Relaxed structures from a DFT study of C on Si's site next to Sn on Si's site in Si (Fd-3m)

They can include metastable forms, forms that only their symmetry keeps from distorting, and reference structures, such as a clean host or a free molecule. Many lattices were held, and may come from another functional. Learned potentials proposed many of the starting structures, and made any amorphous part.

A supercell with the defect (1 C, 62 Si and 1 Sn atoms), relaxed in r2SCAN:
64
Lattice="10.8884 0 0 0 0 10.8885 0 -10.8885 0" pbc="T T T"
Si 6.131 -4.703 0.607
Si 8.782 -2.039 0.603
Si 0.68 -10.21 0.678
Si 6.222 -10.154 0.728
Si 3.404 -7.484 0.678
Si 8.859 -7.473 0.672
Si 0.664 -4.775 0.677
Si 3.343 -2.144 0.742
Si 4.763 -8.84 2.046
Si 10.209 -8.846 2.04
Si 2.041 -6.123 2.041
Si 7.486 -6.096 2.002
Si 10.177 -3.397 2.003
Si 2.035 -0.682 2.049
Si 4.769 -3.435 2.059
Si 7.519 -0.679 2.058
Si 3.405 -10.211 3.404
Si 8.86 -10.216 3.419
Si 0.683 -7.49 3.399
Si 6.124 -7.471 3.418
Si 3.407 -4.777 3.419
Si 8.851 -4.768 3.388
Si 0.666 -2.049 3.419
Si 6.127 -2.044 3.4
Si 7.481 -8.882 4.791
Si 2.042 -8.846 4.762
Si 4.769 -6.095 4.792
Si 10.213 -6.13 4.758
Si 2.08 -3.4 4.794
Si 7.498 -3.411 4.752
Si 4.766 -0.682 4.762
Si 10.183 -0.69 4.79
Si 0.664 -10.214 6.113
Si 3.41 -7.474 6.111
Si 8.851 -7.504 6.122
Si 0.694 -4.769 6.12
Si 6.122 -10.287 6.19
Si 6.143 -4.726 6.163
Si 8.809 -2.06 6.164
Si 3.479 -2.042 6.19
Si 10.18 -8.883 7.492
Si 4.772 -8.828 7.454
Si 2.08 -6.096 7.485
Si 7.499 -6.133 7.473
Si 10.221 -3.411 7.475
Si 2.026 -0.679 7.453
Si 4.994 -3.249 7.634
Si 7.331 -0.905 7.641
C 6.236 -2.157 8.736
Si 3.356 -10.155 8.751
Si 0.664 -7.47 8.846
Si 6.126 -7.486 8.843
Si 3.476 -4.703 8.84
Si 8.81 -4.726 8.829
Si 0.685 -2.044 8.845
Si 8.781 -10.288 8.851
Si 7.338 -3.249 9.978
Sn 4.913 -0.838 10.06
Si 2.036 -8.839 10.206
Si 7.515 -8.828 10.199
Si 4.766 -6.121 10.204
Si 10.18 -6.094 10.203
Si 2.026 -3.434 10.205
Si 10.211 -0.681 10.206

A supercell with the defect (1 C, 62 Si and 1 Sn atoms), relaxed in HSE06:
64
Lattice="10.8884 0 0 0 0 10.8885 0 -10.8885 0" pbc="T T T"
Si 6.131 -4.702 0.606
Si 8.78 -2.039 0.602
Si 0.68 -10.211 0.679
Si 6.221 -10.156 0.727
Si 3.404 -7.484 0.678
Si 8.859 -7.473 0.672
Si 0.664 -4.775 0.677
Si 3.345 -2.143 0.741
Si 4.764 -8.84 2.046
Si 10.209 -8.845 2.04
Si 2.041 -6.123 2.041
Si 7.486 -6.095 2.002
Si 10.176 -3.397 2.002
Si 2.035 -0.682 2.049
Si 4.769 -3.435 2.059
Si 7.518 -0.679 2.057
Si 3.405 -10.212 3.405
Si 8.859 -10.216 3.419
Si 0.683 -7.49 3.399
Si 6.125 -7.472 3.419
Si 3.407 -4.777 3.419
Si 8.851 -4.769 3.388
Si 0.665 -2.049 3.419
Si 6.127 -2.045 3.4
Si 7.48 -8.883 4.792
Si 2.042 -8.845 4.762
Si 4.769 -6.095 4.792
Si 10.214 -6.129 4.758
Si 2.081 -3.4 4.794
Si 7.499 -3.411 4.752
Si 4.767 -0.682 4.763
Si 10.183 -0.69 4.79
Si 0.664 -10.215 6.113
Si 3.409 -7.474 6.112
Si 8.851 -7.504 6.122
Si 0.695 -4.77 6.12
Si 6.122 -10.289 6.192
Si 6.144 -4.726 6.163
Si 8.808 -2.061 6.166
Si 3.48 -2.042 6.191
Si 10.18 -8.883 7.492
Si 4.772 -8.828 7.454
Si 2.081 -6.095 7.485
Si 7.5 -6.133 7.473
Si 10.221 -3.411 7.474
Si 2.027 -0.679 7.453
Si 4.997 -3.247 7.636
Si 7.328 -0.909 7.644
C 6.232 -2.155 8.739
Si 3.357 -10.156 8.751
Si 0.664 -7.47 8.846
Si 6.126 -7.486 8.844
Si 3.477 -4.702 8.841
Si 8.809 -4.725 8.828
Si 0.684 -2.044 8.846
Si 8.78 -10.289 8.851
Si 7.335 -3.246 9.974
Sn 4.916 -0.84 10.056
Si 2.036 -8.839 10.206
Si 7.516 -8.828 10.198
Si 4.767 -6.12 10.205
Si 10.18 -6.093 10.202
Si 2.027 -3.434 10.204
Si 10.21 -0.681 10.205

A supercell with the defect (1 C, 62 Si and 1 Sn atoms), relaxed in PBEsol:
64
Lattice="10.8884 0 0 0 0 10.8885 0 -10.8885 0" pbc="T T T"
Si 6.136 -4.699 0.603
Si 8.776 -2.041 0.599
Si 0.68 -10.21 0.679
Si 6.221 -10.155 0.725
Si 3.403 -7.483 0.678
Si 8.859 -7.474 0.671
Si 0.664 -4.773 0.678
Si 3.344 -2.144 0.742
Si 4.763 -8.84 2.046
Si 10.208 -8.845 2.04
Si 2.041 -6.122 2.041
Si 7.485 -6.095 2
Si 10.174 -3.394 2
Si 2.035 -0.681 2.05
Si 4.772 -3.437 2.059
Si 7.519 -0.679 2.058
Si 3.405 -10.211 3.405
Si 8.86 -10.215 3.42
Si 0.683 -7.489 3.399
Si 6.124 -7.47 3.419
Si 3.407 -4.777 3.419
Si 8.853 -4.769 3.387
Si 0.664 -2.05 3.419
Si 6.127 -2.044 3.4
Si 7.478 -8.884 4.793
Si 2.042 -8.845 4.762
Si 4.769 -6.093 4.794
Si 10.213 -6.13 4.758
Si 2.082 -3.399 4.795
Si 7.499 -3.411 4.751
Si 4.766 -0.683 4.763
Si 10.182 -0.691 4.792
Si 0.664 -10.213 6.114
Si 3.41 -7.475 6.111
Si 8.852 -7.506 6.121
Si 0.696 -4.77 6.119
Si 6.124 -10.292 6.195
Si 6.144 -4.723 6.165
Si 8.806 -2.06 6.168
Si 3.483 -2.045 6.194
Si 10.178 -8.885 7.496
Si 4.775 -8.828 7.454
Si 2.082 -6.096 7.485
Si 7.5 -6.134 7.473
Si 10.222 -3.411 7.474
Si 2.027 -0.68 7.452
Si 5 -3.244 7.638
Si 7.324 -0.912 7.647
C 6.233 -2.157 8.738
Si 8.777 -10.294 8.85
Si 3.358 -10.156 8.751
Si 0.663 -7.469 8.847
Si 6.126 -7.484 8.843
Si 3.479 -4.7 8.836
Si 8.807 -4.723 8.829
Si 0.685 -2.044 8.845
Si 7.334 -3.243 9.971
Sn 4.917 -0.844 10.056
Si 2.036 -8.839 10.207
Si 7.516 -8.828 10.195
Si 4.766 -6.119 10.205
Si 10.179 -6.091 10.204
Si 2.027 -3.435 10.202
Si 10.211 -0.682 10.206

A supercell with the defect (1 C, 62 Si and 1 Sn atoms), relaxed in RPBE:
64
Lattice="10.8884 0 0 0 0 10.8885 0 -10.8885 0" pbc="T T T"
Si 6.134 -4.701 0.605
Si 8.78 -2.041 0.602
Si 0.68 -10.21 0.679
Si 6.224 -10.15 0.731
Si 3.404 -7.483 0.678
Si 8.859 -7.473 0.671
Si 0.664 -4.774 0.678
Si 3.338 -2.147 0.747
Si 4.763 -8.839 2.048
Si 10.208 -8.845 2.04
Si 2.04 -6.122 2.042
Si 7.485 -6.096 2.002
Si 10.176 -3.395 2.002
Si 4.771 -3.437 2.06
Si 2.033 -0.681 2.052
Si 7.519 -0.68 2.059
Si 3.405 -10.211 3.405
Si 8.86 -10.215 3.42
Si 0.683 -7.489 3.399
Si 6.125 -7.47 3.419
Si 3.407 -4.777 3.419
Si 8.852 -4.769 3.387
Si 0.664 -2.051 3.42
Si 6.127 -2.044 3.4
Si 7.479 -8.883 4.792
Si 2.041 -8.846 4.762
Si 4.769 -6.095 4.792
Si 10.213 -6.13 4.759
Si 2.081 -3.399 4.795
Si 7.499 -3.411 4.752
Si 4.766 -0.683 4.763
Si 10.183 -0.691 4.79
Si 0.664 -10.213 6.113
Si 3.41 -7.474 6.111
Si 8.851 -7.504 6.122
Si 0.695 -4.77 6.12
Si 6.125 -10.289 6.192
Si 6.143 -4.727 6.162
Si 8.809 -2.059 6.164
Si 3.48 -2.045 6.191
Si 10.179 -8.883 7.495
Si 4.774 -8.827 7.453
Si 2.081 -6.096 7.486
Si 7.5 -6.133 7.473
Si 10.221 -3.411 7.475
Si 2.026 -0.68 7.452
Si 4.995 -3.251 7.632
Si 7.332 -0.906 7.641
Si 3.353 -10.151 8.748
C 6.239 -2.161 8.733
Si 8.78 -10.29 8.849
Si 0.663 -7.469 8.846
Si 6.126 -7.485 8.843
Si 3.478 -4.701 8.836
Si 8.811 -4.726 8.83
Si 0.685 -2.044 8.845
Si 7.339 -3.25 9.977
Sn 4.912 -0.84 10.06
Si 2.034 -8.838 10.206
Si 7.517 -8.827 10.196
Si 4.766 -6.12 10.205
Si 10.18 -6.093 10.203
Si 2.026 -3.436 10.202
Si 10.21 -0.682 10.206
